Relaxed point defects in GaInN2 (C222)

Each is one defect in a periodic cell, named by the atoms that it adds and removes. Nearby atoms may have rearranged, and its site needn't be the most stable one. Unless it was free, the lattice is the bulk crystal's, which may come from another functional.

In in place of one N atom (Ga78In79N155, charge +3, atomic moments summing to 0.7 μB), loosely relaxed in r2SCAN:
312
Lattice="0 0 9.4904 -14.2358 0 0 -7.1179 -30.8288 0" pbc="T T T"
Ga -7.12 -30.825 -0.001
Ga -14.239 -28.603 -0.001
Ga -9.496 -28.603 0
In -11.868 -26.383 -0.001
In -7.124 -26.385 -0.001
Ga -9.5 -24.158 0
Ga -11.886 -21.936 0.001
In -7.069 -17.137 0.045
In -16.564 -16.793 0.022
In -14.265 -14.076 0.013
In -11.896 -11.403 0.002
Ga -14.209 -8.878 -0.001
Ga -4.729 -8.888 0
Ga -7.118 -6.655 0.007
Ga -2.364 -6.663 0.002
In -14.233 -4.436 0
In -9.489 -4.432 -0.001
In -4.744 -4.436 0.002
Ga -11.864 -2.218 0
Ga -7.119 -2.219 0
Ga -2.373 -2.218 0
Ga -9.493 0.003 -0.001
Ga -4.748 0.002 0
In -6.694 -14.407 0.387
N -20.254 -29.645 1.102
N -15.509 -29.646 1.102
N -10.764 -29.647 1.103
N -17.711 -23.099 1.094
N -12.978 -23.106 1.1
N -8.227 -23.096 1.101
N -10.79 -20.766 1.129
N -15.506 -20.745 1.096
N -6.012 -20.743 1.1
N -10.604 -10.099 1.094
N -5.843 -10.076 1.114
N -15.285 -10.041 1.146
N -13.118 -7.716 1.1
N -8.394 -7.732 1.095
N -3.635 -7.731 1.105
N -10.595 -1.182 1.104
N -5.85 -1.183 1.104
N -1.105 -1.181 1.104
N -8.402 -18.18 1.247
N -17.804 -18.09 1.167
N -13.068 -18.092 1.196
N -15.42 -15.42 1.204
N -10.714 -15.449 1.153
N -13.052 -12.761 1.191
N -8.26 -12.822 1.166
N -17.884 -27.555 1.268
N -13.137 -27.554 1.27
N -8.394 -27.554 1.271
N -15.345 -25.194 1.268
N -10.601 -25.188 1.272
N -5.854 -25.19 1.266
N -3.401 -12.623 1.26
N -15.5 -5.638 1.272
N -10.755 -5.634 1.269
N -6.014 -5.637 1.275
N -12.965 -3.273 1.271
N -8.219 -3.274 1.271
N -3.474 -3.274 1.271
In -4.867 -16.805 2.25
In -18.984 -30.824 2.372
In -14.238 -30.824 2.372
In -9.493 -30.823 2.373
Ga -16.614 -28.604 2.372
Ga -11.868 -28.603 2.371
Ga -7.122 -28.602 2.373
Ga -18.986 -26.381 2.369
Ga -14.242 -26.382 2.372
Ga -9.498 -26.381 2.372
Ga -16.61 -24.159 2.369
Ga -11.877 -24.16 2.375
Ga -7.126 -24.162 2.368
In -18.981 -21.957 2.371
In -9.511 -21.964 2.38
In -14.241 -21.944 2.371
In -7.136 -19.496 2.404
In -16.604 -19.437 2.362
In -11.872 -19.424 2.383
In -14.206 -16.753 2.39
In -9.531 -16.759 2.354
In -16.579 -14.108 2.411
In -11.878 -14.105 2.35
In -14.23 -11.418 2.39
In -9.518 -11.382 2.369
In -4.73 -11.369 2.377
In -11.869 -8.879 2.374
In -7.116 -8.855 2.373
In -2.36 -8.861 2.39
Ga -14.227 -6.66 2.375
Ga -9.496 -6.664 2.372
Ga -4.74 -6.662 2.373
Ga -11.86 -4.44 2.373
Ga -7.119 -4.442 2.375
Ga -2.37 -4.441 2.372
Ga -14.237 -2.218 2.371
Ga -9.491 -2.218 2.372
Ga -4.746 -2.219 2.374
In -7.358 -13.838 2.905
N -3.675 -15.447 3.433
N -20.089 -27.552 3.475
N -15.343 -27.556 3.474
N -10.599 -27.554 3.476
N -17.882 -25.192 3.47
N -13.143 -25.193 3.476
N -8.396 -25.19 3.474
N -15.415 -18.083 3.522
N -5.954 -18.105 3.54
N -10.678 -12.765 3.519
N -12.961 -5.633 3.477
N -8.222 -5.642 3.475
N -3.472 -5.637 3.476
N -10.759 -3.272 3.476
N -6.016 -3.275 3.477
N -1.27 -3.273 3.475
N -17.715 -29.646 3.642
N -12.969 -29.647 3.642
N -8.224 -29.645 3.644
N -15.513 -23.097 3.641
N -6.023 -23.107 3.637
N -17.72 -20.738 3.626
N -12.981 -20.736 3.638
N -10.667 -18.076 3.564
N -12.986 -15.439 3.577
N -15.42 -12.763 3.573
N -13.12 -10.096 3.64
N -8.387 -10.083 3.618
N -10.595 -7.731 3.641
N -5.841 -7.729 3.649
N -13.134 -1.182 3.642
N -8.389 -1.182 3.643
N -3.644 -1.182 3.643
N -10.78 -23.105 3.653
N -8.256 -20.764 3.665
N -8.397 -15.449 3.652
N -5.884 -12.639 3.675
N -3.627 -10.079 3.653
N -15.322 -7.721 3.655
In -16.668 -16.788 4.642
Ga -16.611 -30.825 4.745
Ga -7.12 -30.826 4.745
Ga -18.985 -28.602 4.743
Ga -14.239 -28.603 4.744
Ga -9.496 -28.602 4.745
In -16.613 -26.384 4.742
In -11.871 -26.383 4.745
In -7.124 -26.382 4.744
Ga -18.982 -24.163 4.74
Ga -14.243 -24.157 4.744
Ga -9.502 -24.164 4.745
Ga -7.127 -21.952 4.741
Ga -16.61 -21.924 4.739
Ga -11.876 -21.921 4.746
In -14.247 -19.423 4.736
In -4.741 -19.435 4.739
In -14.181 -14.086 4.702
In -4.686 -14.089 4.735
In -16.593 -11.404 4.742
In -11.861 -11.41 4.737
Ga -14.228 -8.905 4.746
Ga -9.503 -8.895 4.743
Ga -4.728 -8.88 4.749
Ga -11.865 -6.664 4.745
Ga -7.118 -6.662 4.746
Ga -2.361 -6.654 4.747
In -14.232 -4.432 4.745
In -9.492 -4.437 4.745
In -4.745 -4.437 4.746
Ga -11.863 -2.218 4.745
Ga -7.12 -2.22 4.745
Ga -2.373 -2.219 4.745
Ga -4.748 0.003 4.745
In -9.505 -19.426 4.757
In -11.841 -16.792 4.79
In -7.121 -16.817 4.751
In -9.663 -14.089 4.838
In -7.132 -11.289 4.818
N -20.254 -29.645 5.847
N -15.509 -29.646 5.848
N -10.764 -29.646 5.848
N -17.706 -23.106 5.834
N -12.972 -23.096 5.845
N -8.226 -23.11 5.847
N -6 -20.768 5.824
N -15.506 -20.736 5.843
N -15.416 -15.463 5.791
N -10.597 -10.096 5.844
N -13.132 -7.731 5.845
N -8.396 -7.73 5.84
N -3.636 -7.716 5.848
N -10.595 -1.181 5.849
N -5.851 -1.183 5.849
N -1.105 -1.182 5.848
N -10.764 -20.738 5.859
N -17.805 -18.066 5.91
N -13.066 -18.089 5.94
N -5.91 -15.435 5.873
N -13.033 -12.761 5.927
N -8.331 -12.744 5.885
N -15.34 -10.091 5.853
N -5.841 -10.038 5.9
N -17.883 -27.553 6.014
N -13.138 -27.556 6.015
N -8.393 -27.552 6.016
N -15.342 -25.193 6.012
N -10.603 -25.191 6.018
N -5.852 -25.189 6.014
N -8.312 -18.079 5.974
N -3.541 -12.764 5.953
N -15.498 -5.632 6.019
N -10.762 -5.637 6.014
N -6.015 -5.641 6.017
N -12.964 -3.271 6.016
N -8.221 -3.276 6.016
N -3.475 -3.275 6.016
N -10.682 -15.455 6.057
In -7.113 -14.087 6.938
In -16.476 -14.112 6.981
In -18.984 -30.824 7.117
In -14.239 -30.823 7.117
In -9.493 -30.824 7.118
Ga -16.613 -28.603 7.117
Ga -11.867 -28.603 7.117
Ga -7.121 -28.602 7.117
Ga -18.985 -26.38 7.115
Ga -14.241 -26.383 7.116
Ga -9.498 -26.381 7.118
Ga -16.608 -24.161 7.112
Ga -11.876 -24.159 7.117
Ga -7.125 -24.163 7.119
In -18.979 -21.967 7.106
In -9.508 -21.964 7.111
In -14.244 -21.941 7.113
In -7.127 -19.496 7.075
In -16.614 -19.422 7.096
In -11.875 -19.427 7.114
In -14.278 -16.768 7.072
In -4.727 -16.748 7.099
In -14.227 -11.413 7.098
In -9.512 -11.405 7.118
In -4.712 -11.373 7.086
In -11.864 -8.884 7.112
In -2.356 -8.862 7.106
In -7.126 -8.83 7.141
Ga -14.227 -6.662 7.116
Ga -9.499 -6.663 7.116
Ga -4.739 -6.658 7.121
Ga -11.862 -4.439 7.117
Ga -7.119 -4.444 7.118
Ga -2.369 -4.44 7.119
Ga -14.237 -2.218 7.117
Ga -9.491 -2.218 7.117
Ga -4.747 -2.22 7.118
In -9.442 -16.769 7.193
In -11.941 -14.104 7.155
N -20.088 -27.553 8.219
N -15.344 -27.555 8.22
N -10.598 -27.555 8.221
N -17.882 -25.188 8.216
N -13.14 -25.194 8.22
N -8.396 -25.19 8.223
N -5.858 -18.172 8.203
N -17.698 -15.436 8.245
N -12.962 -5.635 8.221
N -8.223 -5.642 8.22
N -3.47 -5.636 8.225
N -10.76 -3.272 8.22
N -6.017 -3.277 8.221
N -1.269 -3.272 8.222
N -15.42 -18.088 8.28
N -10.668 -18.078 8.309
N -13.124 -15.433 8.307
N -15.454 -12.761 8.284
N -5.952 -12.805 8.304
N -10.719 -12.741 8.273
N -17.715 -29.646 8.388
N -12.969 -29.646 8.388
N -8.224 -29.645 8.388
N -15.506 -23.105 8.383
N -10.776 -23.101 8.393
N -6.024 -23.099 8.387
N -17.698 -20.764 8.351
N -12.975 -20.737 8.381
N -8.239 -20.749 8.378
N -8.14 -15.372 8.444
N -13.135 -10.092 8.373
N -8.394 -10.087 8.367
N -3.626 -10.087 8.382
N -15.327 -7.726 8.392
N -10.594 -7.733 8.386
N -5.837 -7.717 8.406
N -13.134 -1.181 8.388
N -8.389 -1.182 8.388
N -3.644 -1.183 8.388
In -4.186 -13.786 9.254
Ga -18.985 -28.603 9.488
In -16.615 -26.384 9.488
Ga -18.984 -24.159 9.488
Ga -14.244 -24.163 9.488
Ga -16.602 -21.937 9.481
Ga -7.125 -21.932 9.488
In -9.555 -19.492 9.479
In -4.702 -19.486 9.479
In -14.244 -19.432 9.484
In -11.924 -16.793 9.46
In -9.644 -14.079 9.472
In -16.493 -11.292 9.476
In -7.112 -11.319 9.482
Ga -9.502 -8.895 9.489
Ga -11.856 -6.657 9.489
